Relaxed structures from a DFT study of Bi(OtBu)3 adsorbed on hydroxylated α-Al2O3(0001), with 15.3 bridging OH per nm²

They can include metastable forms and reference structures, such as a clean host or a free molecule. Learned potentials proposed many of the starting structures, and made any amorphous part.

The free adsorbate (BiC12H27O3), relaxed in r2SCAN+rVV10:
43
BiC12H27O3
Bi -0.067 -1.466 -0.67
C -3.851 -0.708 1.187
C -2.737 -0.182 0.287
C -3.101 -0.397 -1.181
C -2.477 1.297 0.558
O -1.565 -0.928 0.646
H -3.563 -0.599 2.233
H -4.779 -0.156 1.021
H -4.032 -1.766 0.989
H -4.034 0.113 -1.429
H -2.324 0.011 -1.834
H -3.236 -1.462 -1.39
H -3.364 1.895 0.337
H -2.218 1.44 1.609
H -1.646 1.647 -0.056
C 0.526 0.597 -3.605
C 1.173 0.896 -2.252
C 1.39 2.398 -2.093
C 2.506 0.161 -2.125
O 0.281 0.525 -1.201
H 0.355 -0.477 -3.722
H -0.435 1.108 -3.679
H 1.159 0.924 -4.432
H 0.433 2.919 -2.148
H 2.047 2.786 -2.874
H 1.837 2.607 -1.12
H 2.927 0.307 -1.129
H 3.224 0.517 -2.867
H 2.384 -0.916 -2.283
C 3.034 -1.361 2.397
C 1.581 -1.084 2.025
C 0.637 -1.738 3.029
C 1.33 0.417 1.948
O 1.403 -1.706 0.741
H 3.219 -2.436 2.417
H 3.264 -0.948 3.382
H 3.704 -0.909 1.664
H 0.81 -2.816 3.054
H -0.399 -1.553 2.745
H 0.803 -1.339 4.032
H 0.297 0.622 1.667
H 1.984 0.877 1.206
H 1.524 0.881 2.918

A slab (Al49BiC12H48O87), relaxed in r2SCAN+rVV10 with the first 35 atoms held:
197
Lattice="12.5758 0 0 -6.2879 10.891 0 0 0 31" pbc="T T F"
Al 0.001 0 5
Al 8.085 1.556 5
Al 3.594 3.112 5
Al -0.897 4.668 5
Al 7.187 6.224 5
Al 2.696 7.78 5
Al -1.796 9.335 5
O 11.002 0.59 5.137
O 1.299 1.069 5.137
O 3.871 1.453 5.137
O 6.511 2.146 5.137
O 9.383 2.625 5.137
O -0.621 3.009 5.137
O 2.019 3.702 5.137
O 4.892 4.181 5.137
O 7.464 4.565 5.137
O -2.472 5.258 5.137
O 0.401 5.737 5.137
O 2.972 6.121 5.137
O 5.612 6.814 5.137
O -4.091 7.293 5.137
O -1.519 7.677 5.137
O 1.121 8.369 5.137
O 3.994 8.848 5.137
O 6.565 9.233 5.137
O -3.37 9.925 5.137
O -0.498 10.404 5.137
O 2.074 10.789 5.137
Al 5.391 1.038 6.002
Al 0.899 2.594 6.002
Al 8.984 4.149 6.002
Al 4.492 5.705 6.002
Al 0.001 7.261 6.002
Al -4.49 8.817 6.002
Al 3.594 10.373 6.002
Al 2.696 0.522 6.279
Al 10.78 2.076 6.279
Al 6.289 3.632 6.28
Al 1.797 5.188 6.284
Al -2.694 6.74 6.282
Al 5.389 8.297 6.282
Al 0.899 9.852 6.281
O 4.274 0.067 7.278
O 6.79 0.556 7.276
O 9.598 0.929 7.278
O -0.214 1.623 7.272
O 2.301 2.12 7.274
O 5.11 2.49 7.275
O 7.87 3.175 7.28
O 10.38 3.671 7.277
O 0.614 4.048 7.279
O 3.379 4.738 7.282
O 5.891 5.23 7.277
O 8.697 5.601 7.28
O -1.117 6.288 7.287
O 1.396 6.78 7.284
O 4.206 7.16 7.285
O 6.97 7.845 7.282
O -3.094 8.339 7.281
O -0.286 8.709 7.28
O 2.48 9.397 7.283
O 4.995 9.89 7.278
O -4.775 10.266 7.277
Al 0.001 0.006 8.135
Al 8.086 1.55 8.148
Al -1.795 9.336 8.145
Al 3.599 3.118 8.151
Al -0.898 4.663 8.164
Al 7.183 6.222 8.151
Al 2.691 7.775 8.163
Al 5.393 1.042 8.604
Al 0.905 2.609 8.607
Al 8.98 4.144 8.609
Al 4.485 5.713 8.62
Al -0.008 7.253 8.621
Al -4.49 8.815 8.607
Al 3.595 10.368 8.608
O 11.204 0.474 9.45
O 1.133 0.966 9.445
O -0.628 3.227 9.447
O 8.36 0.104 9.467
O 3.884 1.692 9.451
O 6.706 2.024 9.461
O 9.201 2.503 9.46
O 2.212 3.603 9.464
O 4.719 4.079 9.463
O 7.46 4.781 9.462
O -2.296 5.138 9.471
O 0.202 5.627 9.484
O 2.971 6.353 9.482
O 5.788 6.705 9.478
O 8.291 7.186 9.47
O -1.538 7.903 9.473
O 1.299 8.256 9.469
O 3.803 8.757 9.489
O 6.579 9.442 9.476
O -3.194 9.824 9.473
O -0.688 10.295 9.451
Al 2.726 0.567 10.384
Al 10.789 2.066 10.356
Al 6.303 3.608 10.389
Al 1.788 5.189 10.427
Al -2.708 6.734 10.377
Al 5.387 8.311 10.427
Al 0.872 9.838 10.381
Al 8.091 1.548 10.718
Al 3.593 3.162 10.721
Al 7.141 6.217 10.718
Al 2.673 7.803 10.743
Al -1.825 9.372 10.709
Al -6.221 10.88 10.685
Al -0.933 4.683 10.754
O -0.355 1.563 11.548
H 0.381 2.204 11.495
O 4.094 0.013 11.6
O 6.928 0.444 11.586
H 4.852 0.621 11.63
O 9.645 1.029 11.573
O 2.442 2.048 11.569
O 5.124 2.647 11.565
O 7.691 3.074 11.615
O 10.519 3.519 11.59
H 8.45 3.683 11.626
O 0.609 4.233 11.566
O 3.186 4.671 11.625
O 6.037 5.08 11.607
O 8.696 5.782 11.564
O -1.366 6.228 11.627
O 1.526 6.683 11.598
O 4.211 7.38 11.612
O 6.733 7.721 11.645
O -3.018 8.291 11.626
O -0.318 8.871 11.566
O 5.225 9.829 11.649
H 4.411 10.354 11.628
O -4.712 10.575 11.641
H 3.923 5.303 11.669
H -0.597 6.823 11.66
H 7.559 8.208 11.716
O 2.191 9.299 11.66
H 2.784 10.052 11.761
H -4.287 9.737 11.853
H 2.718 1.708 12.423
H 7.206 0.217 12.476
H 9.821 1.298 12.507
H 5.279 2.897 12.476
H -1.813 3.243 12.481
H 0.765 4.026 12.496
H 6.406 4.829 12.457
H 8.889 5.965 12.482
H 1.779 6.404 12.48
H 4.394 7.732 12.486
H -2.633 8.003 12.459
H -0.122 9.109 12.472
H 7.853 1.929 13.769
H 2.34 4.874 13.84
H 9.238 3.928 13.979
Bi -0.068 0.923 14.061
O 10.461 1.563 14.062
H 3.272 2.664 14.233
O 0.603 2.921 14.269
H 5.799 8.988 14.507
H -4.335 9.587 14.637
H 8.193 0.468 14.744
C 8.181 1.562 14.745
H 0.883 5.438 14.711
C 1.819 4.88 14.801
C 9.598 3.617 14.963
C 9.578 2.092 15.067
H -1.959 3.987 15.094
C 2.817 2.628 15.227
C 1.526 3.445 15.238
H 2.614 1.589 15.502
H 7.459 1.895 15.495
H 2.453 5.383 15.535
C 5.745 8.919 15.6
H 8.956 4.07 15.724
C -4.377 9.416 15.72
H 3.54 3.027 15.943
H 5.869 7.864 15.858
H -4.141 8.363 15.899
H 4.75 9.237 15.922
O 0.278 0.281 16.081
H -3.607 10.029 16.192
C 6.818 9.783 16.278
H 10.002 0.555 16.527
C 9.994 1.644 16.46
C 0.898 3.432 16.628
H -0.034 4.002 16.621
H 10.994 1.998 16.709
H 0.689 2.408 16.941
H 9.294 2.032 17.204
H 1.571 3.889 17.358
C 6.788 9.551 17.786
H 7.001 8.509 18.035
H 5.804 9.813 18.18
H -5.046 10.187 18.271

A slab (Al49BiC12H48O87), relaxed in r2SCAN+rVV10 with the first 35 atoms held:
197
Lattice="12.5758 0 0 -6.2879 10.891 0 0 0 31" pbc="T T F"
Al 0.001 0 5
Al 8.085 1.556 5
Al 3.594 3.112 5
Al -0.897 4.668 5
Al 7.187 6.224 5
Al 2.696 7.78 5
Al -1.796 9.335 5
O 11.002 0.59 5.137
O 1.299 1.069 5.137
O 3.871 1.453 5.137
O 6.511 2.146 5.137
O 9.383 2.625 5.137
O -0.621 3.009 5.137
O 2.019 3.702 5.137
O 4.892 4.181 5.137
O 7.464 4.565 5.137
O -2.472 5.258 5.137
O 0.401 5.737 5.137
O 2.972 6.121 5.137
O 5.612 6.814 5.137
O -4.091 7.293 5.137
O -1.519 7.677 5.137
O 1.121 8.369 5.137
O 3.994 8.848 5.137
O 6.565 9.233 5.137
O -3.37 9.925 5.137
O -0.498 10.404 5.137
O 2.074 10.789 5.137
Al 5.391 1.038 6.002
Al 0.899 2.594 6.002
Al 8.984 4.149 6.002
Al 4.492 5.705 6.002
Al 0.001 7.261 6.002
Al -4.49 8.817 6.002
Al 3.594 10.373 6.002
Al 2.695 0.52 6.28
Al 10.78 2.075 6.28
Al 6.288 3.631 6.283
Al 1.798 5.186 6.281
Al -2.695 6.742 6.28
Al 5.392 8.298 6.282
Al 0.899 9.856 6.28
O 4.277 0.067 7.276
O 6.79 0.562 7.277
O 9.599 0.933 7.277
O -0.217 1.621 7.278
O 2.297 2.118 7.276
O 5.106 2.491 7.279
O 7.868 3.178 7.283
O 10.381 3.672 7.276
O 0.613 4.048 7.278
O 3.376 4.736 7.285
O 5.888 5.226 7.281
O 8.698 5.601 7.281
O -1.114 6.289 7.281
O 1.398 6.785 7.283
O 4.206 7.156 7.28
O 6.973 7.843 7.281
O -3.088 8.335 7.277
O -0.283 8.712 7.28
O 2.478 9.401 7.281
O 4.994 9.893 7.277
O -4.772 10.265 7.277
Al -0.901 4.666 8.146
Al 2.699 7.782 8.148
Al -1.797 9.339 8.143
Al 8.087 1.556 8.153
Al 3.594 3.112 8.163
Al 7.185 6.221 8.157
Al -6.284 10.888 8.152
Al 5.389 1.05 8.607
Al 0.898 2.592 8.607
Al 8.972 4.15 8.614
Al 4.488 5.703 8.619
Al 0.001 7.263 8.607
Al -4.489 8.813 8.613
Al 3.597 10.377 8.608
O 1.111 0.956 9.449
O 8.369 0.131 9.457
O 11.193 0.469 9.466
O 3.865 1.677 9.454
O 6.695 2.037 9.476
O 9.204 2.521 9.464
O -0.625 3.228 9.458
O 2.197 3.593 9.464
O 4.695 4.075 9.477
O 7.457 4.791 9.471
O -2.293 5.142 9.47
O 0.205 5.635 9.472
O 2.961 6.353 9.475
O 5.795 6.708 9.467
O 8.304 7.187 9.473
O -1.511 7.887 9.472
O 1.299 8.268 9.479
O 3.813 8.745 9.461
O 6.57 9.451 9.465
O -3.173 9.801 9.461
O -0.674 10.302 9.457
Al 2.686 0.518 10.37
Al 10.789 2.054 10.383
Al 6.277 3.632 10.42
Al 1.788 5.184 10.373
Al -2.695 6.737 10.393
Al 5.398 8.297 10.393
Al 0.91 9.892 10.383
Al 0.005 0.007 10.73
Al 8.079 1.6 10.727
Al -0.939 4.651 10.714
Al 7.164 6.243 10.731
Al 2.686 7.82 10.711
Al -1.78 9.329 10.703
Al 3.56 3.134 10.752
H 4.849 0.668 11.426
O 4.127 0.022 11.545
O 6.96 0.476 11.617
O 9.616 1.089 11.564
O -0.405 1.542 11.609
O 2.427 1.993 11.575
H 0.363 2.14 11.614
O 5.103 2.67 11.581
O 7.672 3.115 11.623
O 10.525 3.528 11.609
H 8.41 3.746 11.648
O 0.617 4.235 11.56
O 3.136 4.684 11.623
O 6.01 5.131 11.585
O 8.709 5.777 11.577
O 1.486 6.739 11.624
O 4.202 7.331 11.577
O 6.765 7.766 11.632
O -2.899 8.23 11.629
O 2.295 9.345 11.61
O 5.156 9.78 11.616
H 3.053 9.953 11.635
O -4.737 10.438 11.571
H 3.902 5.282 11.65
O -1.337 6.16 11.652
H -0.492 6.626 11.668
H 7.505 8.397 11.665
O -0.251 9.016 11.651
H 0.182 8.179 11.854
H 7.365 0.066 12.387
H -1.662 3.253 12.443
H -2.504 7.922 12.449
H 9.79 1.328 12.474
H 2.622 1.692 12.477
H 5.25 2.728 12.537
H 0.805 4.423 12.478
H 6.24 4.885 12.483
H 8.857 6.022 12.49
H 1.869 6.44 12.455
H 4.364 7.605 12.48
H 5.545 9.509 12.451
H -4.519 10.689 12.483
H 0.065 0.716 13.826
H 1.359 2.829 13.826
H 7.11 3.933 13.857
Bi 4.761 0.085 14.101
O 2.68 0.533 14.06
H 7.815 1.655 14.052
H -1.287 8.059 14.316
O 5.23 2.117 14.471
C 0.433 0.483 14.827
C 1.749 2.621 14.825
C 6.65 3.978 14.848
H 5.742 4.584 14.816
H 2.75 3.05 14.902
H -5.79 10.289 14.946
C 1.807 1.111 15.056
C 7.54 1.666 15.111
C 6.313 2.559 15.302
C -1.739 7.957 15.311
H -2.802 8.209 15.252
H 0.849 8.858 15.254
H 7.339 0.648 15.458
H 7.359 4.449 15.533
H -0.287 0.863 15.556
H 1.096 3.098 15.561
H -1.651 6.904 15.59
H 8.391 2.042 15.684
O -1.308 10.237 16.093
C 0.478 8.629 16.259
C -1.033 8.862 16.332
C 2.287 0.815 16.468
H 0.738 7.593 16.488
H -3.924 10.632 16.635
H 3.268 1.251 16.652
C 5.862 2.552 16.759
H 4.981 3.188 16.877
H 0.988 9.282 16.97
H 5.608 1.537 17.069
H 1.583 1.233 17.192
H 6.651 2.931 17.413
C -1.551 8.55 17.734
H -2.631 8.7 17.775
H -1.329 7.519 18.021
H -1.086 9.223 18.455

A slab (Al49BiC12H48O87), relaxed in r2SCAN+rVV10 with the first 35 atoms held:
197
Lattice="12.5758 0 0 -6.2879 10.891 0 0 0 31" pbc="T T F"
Al 0.001 0 5
Al 8.085 1.556 5
Al 3.594 3.112 5
Al -0.897 4.668 5
Al 7.187 6.224 5
Al 2.696 7.78 5
Al -1.796 9.335 5
O 11.002 0.59 5.137
O 1.299 1.069 5.137
O 3.871 1.453 5.137
O 6.511 2.146 5.137
O 9.383 2.625 5.137
O -0.621 3.009 5.137
O 2.019 3.702 5.137
O 4.892 4.181 5.137
O 7.464 4.565 5.137
O -2.472 5.258 5.137
O 0.401 5.737 5.137
O 2.972 6.121 5.137
O 5.612 6.814 5.137
O -4.091 7.293 5.137
O -1.519 7.677 5.137
O 1.121 8.369 5.137
O 3.994 8.848 5.137
O 6.565 9.233 5.137
O -3.37 9.925 5.137
O -0.498 10.404 5.137
O 2.074 10.789 5.137
Al 5.391 1.038 6.002
Al 0.899 2.594 6.002
Al 8.984 4.149 6.002
Al 4.492 5.705 6.002
Al 0.001 7.261 6.002
Al -4.49 8.817 6.002
Al 3.594 10.373 6.002
Al 2.695 0.521 6.28
Al 10.779 2.074 6.281
Al 6.288 3.631 6.282
Al 1.798 5.186 6.281
Al -2.694 6.741 6.28
Al 5.391 8.299 6.282
Al 0.899 9.856 6.28
O 4.274 0.066 7.277
O 6.789 0.56 7.276
O 9.597 0.932 7.28
O -0.215 1.621 7.28
O 2.297 2.116 7.277
O 5.105 2.491 7.276
O 7.871 3.179 7.278
O 10.383 3.67 7.275
O 0.614 4.046 7.279
O 3.375 4.736 7.285
O 5.889 5.227 7.28
O 8.7 5.601 7.28
O -1.113 6.287 7.279
O 1.399 6.784 7.284
O 4.206 7.156 7.282
O 6.971 7.844 7.283
O -3.089 8.338 7.279
O -0.282 8.709 7.276
O 2.477 9.402 7.282
O 4.994 9.892 7.278
O -4.773 10.265 7.281
Al -0.899 4.665 8.145
Al -1.792 9.339 8.137
Al 8.084 1.557 8.157
Al 3.596 3.11 8.158
Al 7.186 6.22 8.154
Al 2.697 7.784 8.15
Al -6.286 10.888 8.152
Al 5.393 1.044 8.612
Al 0.899 2.589 8.61
Al 8.974 4.144 8.61
Al 4.487 5.706 8.617
Al 0.007 7.264 8.606
Al -4.49 8.816 8.612
Al 3.589 10.378 8.614
O 6.7 2.052 9.449
O -0.68 10.288 9.449
O 8.361 0.131 9.466
O 11.193 0.469 9.465
O 1.115 0.956 9.459
O 3.868 1.675 9.456
O 9.203 2.521 9.466
O -0.624 3.225 9.461
O 2.199 3.592 9.466
O 4.697 4.078 9.474
O 7.461 4.792 9.465
O -2.291 5.137 9.464
O 0.206 5.633 9.472
O 2.96 6.353 9.475
O 5.794 6.704 9.473
O 8.3 7.186 9.467
O -1.515 7.88 9.46
O 1.296 8.268 9.485
O 3.814 8.743 9.461
O 6.574 9.451 9.474
O -3.184 9.801 9.479
Al 2.696 0.524 10.387
Al 10.783 2.053 10.389
Al 6.286 3.632 10.396
Al 1.789 5.185 10.374
Al -2.698 6.727 10.366
Al 5.396 8.296 10.397
Al 0.908 9.896 10.423
Al -0.004 0.009 10.726
Al 8.069 1.592 10.735
Al 3.562 3.134 10.742
Al -0.938 4.645 10.713
Al 7.165 6.241 10.73
Al 2.686 7.822 10.712
Al -1.779 9.32 10.685
O 6.907 0.49 11.547
H 4.876 0.63 11.519
O 9.613 1.091 11.558
O -0.41 1.536 11.618
O 2.455 1.99 11.595
H 0.353 2.138 11.631
O 5.114 2.666 11.556
O 7.663 3.111 11.63
O 10.526 3.53 11.612
O 0.619 4.232 11.561
O 3.143 4.682 11.621
O 6.029 5.12 11.604
O 8.714 5.774 11.568
O -1.332 6.163 11.644
H -0.483 6.623 11.642
O 1.486 6.734 11.625
O 4.203 7.323 11.577
O 6.767 7.762 11.637
O -2.894 8.208 11.623
O 2.285 9.331 11.616
O 5.151 9.776 11.611
O -4.752 10.46 11.62
O -2.154 10.886 11.569
H 8.41 3.731 11.66
H 3.905 5.286 11.651
H 7.507 8.39 11.677
O -0.269 9.002 11.66
H 3.015 9.97 11.667
H 0.179 8.174 11.868
H -1.668 3.25 12.447
H -2.439 7.803 12.368
H 6.849 0.33 12.498
H 9.767 1.33 12.472
H 2.717 1.697 12.489
H 5.307 2.735 12.491
H 0.794 4.43 12.481
H 6.362 4.827 12.455
H 8.866 6.018 12.481
H 1.867 6.442 12.459
H 4.362 7.596 12.48
H 5.532 9.51 12.452
H -4.67 10.88 12.486
H 8.569 0.34 13.814
H 1.173 2.778 13.807
H 3.584 3.472 13.824
O 2.878 0.882 14.118
H 1.201 9.076 14.079
Bi -2.088 10.106 14.07
O 5.953 0.336 14.39
H -3.886 7.77 14.388
H 8.019 1.774 14.712
H -2.283 7.032 14.676
C 8.254 0.711 14.792
C 1.287 2.474 14.849
C 3.735 3.031 14.813
H 4.739 2.604 14.877
H 0.548 1.697 15.056
C 2.699 1.939 15.081
C -3.246 7.287 15.136
C 1.008 9.323 15.126
C 0.739 10.823 15.262
H 8.843 6.351 15.421
H 9.083 0.582 15.492
H 1.086 3.33 15.498
H 0.157 8.748 15.5
H 3.65 3.831 15.553
H 1.883 9.037 15.716
O -2.301 9.359 16.07
H -4.963 9.155 16.18
C -3.039 8.185 16.368
C 2.834 1.419 16.505
C 6.676 0.297 16.699
H 2.129 0.609 16.687
H 3.838 1.037 16.69
H 6.471 1.368 16.772
C -4.404 8.586 16.928
H -1.276 7.112 17.013
H -0.494 10.633 17.022
H 2.635 2.224 17.217
H 7.581 7.713 17.213
H 7.504 0.058 17.371
C -2.243 7.414 17.421
H -2.777 6.52 17.751
H -4.27 9.219 17.807
H -2.063 8.056 18.284

A slab (Al49BiC12H48O87), relaxed in r2SCAN+rVV10 with the first 35 atoms held:
197
Lattice="12.5758 0 0 -6.2879 10.891 0 0 0 31" pbc="T T F"
Al 0.001 0 5
Al 8.085 1.556 5
Al 3.594 3.112 5
Al -0.897 4.668 5
Al 7.187 6.224 5
Al 2.696 7.78 5
Al -1.796 9.335 5
O 11.002 0.59 5.137
O 1.299 1.069 5.137
O 3.871 1.453 5.137
O 6.511 2.146 5.137
O 9.383 2.625 5.137
O -0.621 3.009 5.137
O 2.019 3.702 5.137
O 4.892 4.181 5.137
O 7.464 4.565 5.137
O -2.472 5.258 5.137
O 0.401 5.737 5.137
O 2.972 6.121 5.137
O 5.612 6.814 5.137
O -4.091 7.293 5.137
O -1.519 7.677 5.137
O 1.121 8.369 5.137
O 3.994 8.848 5.137
O 6.565 9.233 5.137
O -3.37 9.925 5.137
O -0.498 10.404 5.137
O 2.074 10.789 5.137
Al 5.391 1.038 6.002
Al 0.899 2.594 6.002
Al 8.984 4.149 6.002
Al 4.492 5.705 6.002
Al 0.001 7.261 6.002
Al -4.49 8.817 6.002
Al 3.594 10.373 6.002
Al 2.698 0.52 6.281
Al 10.78 2.076 6.281
Al 6.287 3.631 6.279
Al 1.797 5.187 6.284
Al -2.692 6.742 6.279
Al 5.39 8.298 6.282
Al 0.899 9.853 6.281
O 4.277 0.064 7.278
O 6.79 0.558 7.272
O 9.605 0.933 7.288
O -0.218 1.617 7.284
O 2.294 2.111 7.282
O 5.103 2.488 7.278
O 7.863 3.179 7.271
O 10.382 3.671 7.275
O 0.612 4.04 7.283
O 3.377 4.734 7.281
O 5.888 5.228 7.276
O 8.697 5.602 7.275
O -1.112 6.287 7.277
O 1.401 6.781 7.28
O 4.208 7.16 7.281
O 6.97 7.847 7.28
O -3.091 8.336 7.274
O -0.279 8.71 7.275
O 2.484 9.402 7.281
O 4.994 9.904 7.291
O -4.772 10.27 7.282
Al 0.011 0.003 8.149
Al 8.076 1.557 8.142
Al 7.183 6.223 8.146
Al -1.788 9.329 8.147
Al 3.593 3.109 8.157
Al -0.9 4.668 8.16
Al 2.696 7.78 8.154
Al 5.382 1.034 8.612
Al 0.899 2.6 8.616
Al 8.976 4.162 8.599
Al 4.484 5.701 8.613
Al 0.006 7.251 8.616
Al -4.483 8.812 8.607
Al 3.596 10.381 8.619
O 9.17 2.521 9.428
O 8.363 0.12 9.461
O 11.203 0.492 9.533
O 1.103 0.971 9.489
O 3.866 1.673 9.465
O 6.688 2.027 9.463
O -0.633 3.199 9.469
O 2.211 3.588 9.467
O 4.707 4.072 9.465
O 7.459 4.789 9.458
O -2.284 5.142 9.455
O 0.214 5.616 9.464
O 2.976 6.351 9.47
O 5.795 6.699 9.463
O 8.303 7.184 9.46
O -1.512 7.894 9.459
O 1.313 8.263 9.461
O 3.817 8.757 9.476
O 6.558 9.451 9.454
O -3.175 9.805 9.453
O -0.675 10.293 9.456
Al 10.708 2.103 10.342
Al 2.713 0.503 10.397
Al 6.285 3.624 10.381
Al 1.801 5.186 10.416
Al -2.681 6.729 10.378
Al 5.39 8.287 10.375
Al 0.902 9.851 10.388
Al 8.065 1.564 10.713
Al 3.569 3.124 10.733
Al -0.904 4.669 10.749
Al 7.171 6.236 10.714
Al 2.679 7.806 10.729
Al -1.81 9.347 10.714
Al -6.259 10.866 10.719
O -2.025 3.521 11.544
O 0.643 4.234 11.539
O -4.721 10.405 11.535
O 6.945 0.445 11.611
H 4.841 0.602 11.639
O 9.624 1.13 11.565
O 2.433 1.994 11.609
O 5.117 2.652 11.566
O 7.67 3.104 11.597
H 8.413 3.732 11.597
O 3.186 4.655 11.629
O 6.04 5.115 11.605
O 8.709 5.76 11.568
O -1.326 6.201 11.625
O 1.526 6.693 11.57
H -0.559 6.799 11.647
O 4.225 7.346 11.575
O 6.781 7.773 11.599
O -2.929 8.211 11.608
H 7.539 8.386 11.583
O -0.273 8.883 11.57
O 2.278 9.33 11.632
O -2.196 10.876 11.6
H 0.563 2.1 11.679
H 3.943 5.263 11.654
O 5.211 9.793 11.696
H 3.011 9.966 11.671
O -0.23 1.522 11.841
H 7.337 0.171 12.444
H 6.417 4.833 12.442
H -2.51 7.907 12.418
H 5.724 9.363 12.391
H 9.702 1.506 12.472
H 2.692 1.676 12.483
H 5.273 2.874 12.484
H 10.477 3.314 12.497
H 0.767 4.056 12.484
H 8.876 6.046 12.466
H 1.729 6.431 12.468
H 4.363 7.622 12.48
H -0.12 9.16 12.474
H -4.55 10.631 12.48
H 7.574 2.109 13.733
H -4.649 8.557 13.651
H -2.409 9.804 13.798
O 10.216 2.311 13.877
H 3.284 3.424 13.917
H 2.139 5.424 13.894
Bi -0.294 1.325 14.037
H 8.571 4.361 13.972
O 1.744 0.32 14.057
O 0.623 3.214 14.079
H 8.227 0.732 14.656
C 8.012 1.805 14.686
H 0.557 5.667 14.692
C -4.884 8.888 14.662
H 6.606 9.021 14.734
C 1.563 5.259 14.806
C -2.649 9.997 14.844
C 9.307 2.585 14.93
C 2.918 3.181 14.917
C 9.02 4.087 14.93
H 2.916 2.099 15.036
H -2.623 4.645 15.045
C -4.16 10.198 14.982
H 4.169 0.015 15.14
C 1.511 3.755 15.074
H -4.603 8.095 15.362
H 7.285 1.984 15.484
H -2.3 9.17 15.469
H 2.07 5.777 15.623
H 3.593 3.629 15.652
H 8.334 4.37 15.733
H 10.089 1.084 16.292
C 9.901 2.163 16.276
C -4.491 10.621 16.417
H 10.837 2.691 16.468
C 0.953 3.502 16.469
H -0.012 4 16.585
H -5.571 10.755 16.55
H 2.298 0.666 16.669
H 0.822 2.431 16.654
H 9.218 2.388 17.098
H -4.171 9.86 17.133
H 1.63 3.883 17.236

A slab (Al49H21O84), relaxed in r2SCAN+rVV10 with the first 35 atoms held:
154
Lattice="12.5758 0 0 -6.2879 10.891 0 0 0 24" pbc="T T F"
Al 0.001 0 5
Al 8.085 1.556 5
Al 3.594 3.112 5
Al -0.897 4.668 5
Al 7.187 6.224 5
Al 2.696 7.78 5
Al -1.796 9.335 5
O 11.002 0.59 5.137
O 1.299 1.069 5.137
O 3.871 1.453 5.137
O 6.511 2.146 5.137
O 9.383 2.625 5.137
O -0.621 3.009 5.137
O 2.019 3.702 5.137
O 4.892 4.181 5.137
O 7.464 4.565 5.137
O -2.472 5.258 5.137
O 0.401 5.737 5.137
O 2.972 6.121 5.137
O 5.612 6.814 5.137
O -4.091 7.293 5.137
O -1.519 7.677 5.137
O 1.121 8.369 5.137
O 3.994 8.848 5.137
O 6.565 9.233 5.137
O -3.37 9.925 5.137
O -0.498 10.404 5.137
O 2.074 10.789 5.137
Al 5.391 1.038 6.002
Al 0.899 2.594 6.002
Al 8.984 4.149 6.002
Al 4.492 5.705 6.002
Al 0.001 7.261 6.002
Al -4.49 8.817 6.002
Al 3.594 10.373 6.002
Al 2.694 0.521 6.281
Al 10.782 2.074 6.281
Al 6.289 3.632 6.28
Al 1.798 5.187 6.282
Al -2.695 6.742 6.28
Al 5.39 8.299 6.283
Al 0.899 9.853 6.279
O 4.275 0.068 7.277
O 6.791 0.557 7.277
O 9.598 0.931 7.279
O -0.215 1.622 7.281
O 2.3 2.119 7.277
O 5.11 2.49 7.277
O 7.872 3.174 7.283
O 10.382 3.669 7.28
O 0.616 4.048 7.277
O 3.379 4.736 7.281
O 5.892 5.227 7.276
O 8.699 5.599 7.279
O -1.117 6.289 7.283
O 1.397 6.782 7.279
O 4.206 7.159 7.281
O 6.97 7.844 7.279
O -3.094 8.338 7.277
O -0.287 8.71 7.278
O 2.478 9.4 7.281
O 4.994 9.893 7.282
O -4.777 10.267 7.28
Al 8.087 1.549 8.146
Al 7.184 6.223 8.148
Al -1.801 9.337 8.143
Al 0.002 0.002 8.165
Al 3.598 3.116 8.155
Al -0.894 4.665 8.151
Al 2.693 7.777 8.154
Al 5.388 1.043 8.604
Al 0.906 2.597 8.613
Al 8.981 4.142 8.611
Al 4.488 5.709 8.616
Al -0.01 7.26 8.611
Al -4.496 8.819 8.611
Al 3.599 10.369 8.609
O -0.686 10.295 9.448
O 8.364 0.108 9.474
O 11.193 0.472 9.463
O 1.121 0.965 9.461
O 3.879 1.69 9.454
O 6.705 2.028 9.461
O 9.21 2.506 9.475
O -0.616 3.239 9.457
O 2.208 3.603 9.465
O 4.712 4.079 9.467
O 7.461 4.777 9.462
O -2.294 5.14 9.47
O 0.206 5.637 9.47
O 2.971 6.351 9.471
O 5.789 6.701 9.469
O 8.293 7.184 9.464
O -1.536 7.901 9.468
O 1.297 8.255 9.465
O 3.797 8.751 9.478
O 6.575 9.444 9.478
O -3.187 9.82 9.465
Al 2.716 0.557 10.392
Al 10.817 2.062 10.362
Al 6.295 3.612 10.391
Al 1.793 5.192 10.393
Al -2.71 6.739 10.375
Al 5.386 8.309 10.418
Al 0.87 9.837 10.373
Al 8.075 1.558 10.711
Al 3.582 3.153 10.734
Al -0.932 4.693 10.726
Al 7.146 6.217 10.711
Al 2.674 7.805 10.728
Al -1.827 9.37 10.706
Al -6.23 10.881 10.753
O 4.101 0.008 11.598
O 6.921 0.444 11.582
H 4.856 0.618 11.622
O 9.617 1.028 11.603
O -0.413 1.534 11.597
O 2.436 2.042 11.573
H 0.349 2.136 11.647
O 5.122 2.65 11.563
O 7.684 3.07 11.63
O 10.535 3.526 11.612
H 8.432 3.692 11.649
O 0.608 4.228 11.573
O 3.171 4.673 11.63
O 6.036 5.083 11.602
O 8.701 5.771 11.557
O -1.352 6.225 11.624
O 1.541 6.676 11.609
H -0.595 6.836 11.647
O 4.203 7.362 11.603
O 6.735 7.712 11.631
O -3.002 8.275 11.623
O -0.313 8.863 11.558
O 5.225 9.776 11.642
O -4.696 10.568 11.623
H 3.914 5.299 11.666
H 7.537 8.237 11.697
O 2.193 9.3 11.652
H 2.795 10.048 11.724
H 4.433 10.316 11.726
H -4.287 9.767 11.955
H 2.658 1.68 12.433
H -1.604 3.24 12.419
H 1.938 6.397 12.438
H -2.602 7.98 12.447
H 7.205 0.201 12.464
H 9.745 1.414 12.472
H 5.281 2.886 12.476
H 0.786 4.47 12.481
H 6.399 4.834 12.454
H 8.877 5.979 12.474
H 4.408 7.745 12.459
H -0.118 9.101 12.463
